Relaxed structures from a DFT study of CH3CO adsorbed on Mo(110)

They can include metastable forms and reference structures, such as a clean host or a free molecule. Learned potentials proposed many of the starting structures, and made any amorphous part.

A slab (C2H3Mo64O), relaxed in rev-vdW-DF2 with the first 32 atoms held:
70
Lattice="10.9074 0 0 -3.6358 10.2836 0 0 0 22.5" pbc="T T F"
Mo 0 0 6
Mo 2.727 0 6
Mo 5.454 0 6
Mo 8.181 0 6
Mo -0.909 2.571 6
Mo 1.818 2.571 6
Mo 4.545 2.571 6
Mo 7.272 2.571 6
Mo -1.818 5.142 6
Mo 0.909 5.142 6
Mo 3.636 5.142 6
Mo 6.363 5.142 6
Mo -2.727 7.713 6
Mo 0 7.713 6
Mo 2.727 7.713 6
Mo 5.454 7.713 6
Mo 0.909 1.285 8.226
Mo 3.636 1.285 8.226
Mo 6.363 1.285 8.226
Mo 9.089 1.285 8.226
Mo 0 3.856 8.226
Mo 2.727 3.856 8.226
Mo 5.454 3.856 8.226
Mo 8.181 3.856 8.226
Mo -0.909 6.427 8.226
Mo 1.818 6.427 8.226
Mo 4.545 6.427 8.226
Mo 7.272 6.427 8.226
Mo -1.818 8.998 8.226
Mo 0.909 8.998 8.226
Mo 3.636 8.998 8.226
Mo 6.363 8.998 8.226
Mo 5.453 0.001 10.449
Mo 3.65 5.157 10.448
Mo 7.262 10.265 10.447
Mo 2.717 0.005 10.475
Mo 8.176 0 10.464
Mo 1.816 2.573 10.479
Mo 4.537 2.579 10.475
Mo 7.269 2.57 10.455
Mo 9.999 2.563 10.47
Mo -1.816 5.141 10.456
Mo 0.916 5.144 10.47
Mo 6.364 5.141 10.462
Mo -2.726 7.711 10.462
Mo 0 7.715 10.455
Mo 2.725 7.717 10.464
Mo 5.454 7.712 10.464
Mo 0.848 1.256 12.649
Mo 3.683 1.251 12.63
Mo 6.332 1.298 12.606
Mo 9.07 1.285 12.597
Mo 5.486 3.866 12.598
Mo 8.186 3.853 12.598
Mo -0.904 6.423 12.598
Mo 1.811 6.446 12.597
Mo 4.544 6.414 12.596
Mo 7.262 6.433 12.604
Mo -1.817 8.964 12.598
Mo 0.887 9.023 12.606
Mo 3.632 9.001 12.592
Mo 6.376 9.003 12.596
Mo -0.009 3.862 12.658
Mo 2.732 3.924 12.65
O 2.392 2.164 14.078
C 1.244 2.967 14.174
C 0.864 3.226 15.605
H -0.036 3.856 15.659
H 0.657 2.274 16.122
H 1.686 3.743 16.13

A slab (C2H3Mo64O), relaxed in rev-vdW-DF2 with the first 32 atoms held:
70
Lattice="10.9074 0 0 -3.6358 10.2836 0 0 0 22.5" pbc="T T F"
Mo 0 0 6
Mo 2.727 0 6
Mo 5.454 0 6
Mo 8.181 0 6
Mo -0.909 2.571 6
Mo 1.818 2.571 6
Mo 4.545 2.571 6
Mo 7.272 2.571 6
Mo -1.818 5.142 6
Mo 0.909 5.142 6
Mo 3.636 5.142 6
Mo 6.363 5.142 6
Mo -2.727 7.713 6
Mo 0 7.713 6
Mo 2.727 7.713 6
Mo 5.454 7.713 6
Mo 0.909 1.285 8.226
Mo 3.636 1.285 8.226
Mo 6.363 1.285 8.226
Mo 9.089 1.285 8.226
Mo 0 3.856 8.226
Mo 2.727 3.856 8.226
Mo 5.454 3.856 8.226
Mo 8.181 3.856 8.226
Mo -0.909 6.427 8.226
Mo 1.818 6.427 8.226
Mo 4.545 6.427 8.226
Mo 7.272 6.427 8.226
Mo -1.818 8.998 8.226
Mo 0.909 8.998 8.226
Mo 3.636 8.998 8.226
Mo 6.363 8.998 8.226
Mo 4.564 2.584 10.44
Mo 8.15 7.691 10.425
Mo 2.728 0.008 10.476
Mo 5.446 0.004 10.472
Mo 8.182 0.001 10.462
Mo -0.901 2.562 10.456
Mo 1.834 2.561 10.484
Mo 7.279 2.569 10.461
Mo 0.906 5.143 10.453
Mo 3.632 5.145 10.467
Mo 6.356 5.136 10.46
Mo 9.09 5.136 10.46
Mo -0.017 7.713 10.469
Mo 2.718 7.718 10.461
Mo 5.447 7.71 10.46
Mo -3.626 10.273 10.48
Mo 6.365 1.294 12.607
Mo 9.117 1.274 12.603
Mo 0.022 3.83 12.595
Mo 5.454 3.848 12.593
Mo 2.727 3.913 12.581
Mo 8.183 3.857 12.592
Mo -0.902 6.421 12.597
Mo 4.552 6.429 12.602
Mo 7.256 6.436 12.587
Mo 1.798 6.453 12.592
Mo -1.845 8.891 12.642
Mo 0.895 9.037 12.64
Mo 3.629 9.002 12.593
Mo 6.344 8.992 12.61
Mo 0.881 1.319 12.67
Mo 3.717 1.311 12.681
O 2.339 0.885 14.183
C -0.654 9.892 14.15
H 0.551 8.661 15.471
C -0.144 9.515 15.52
H 4.01 0.084 15.989
H -0.988 9.216 16.166
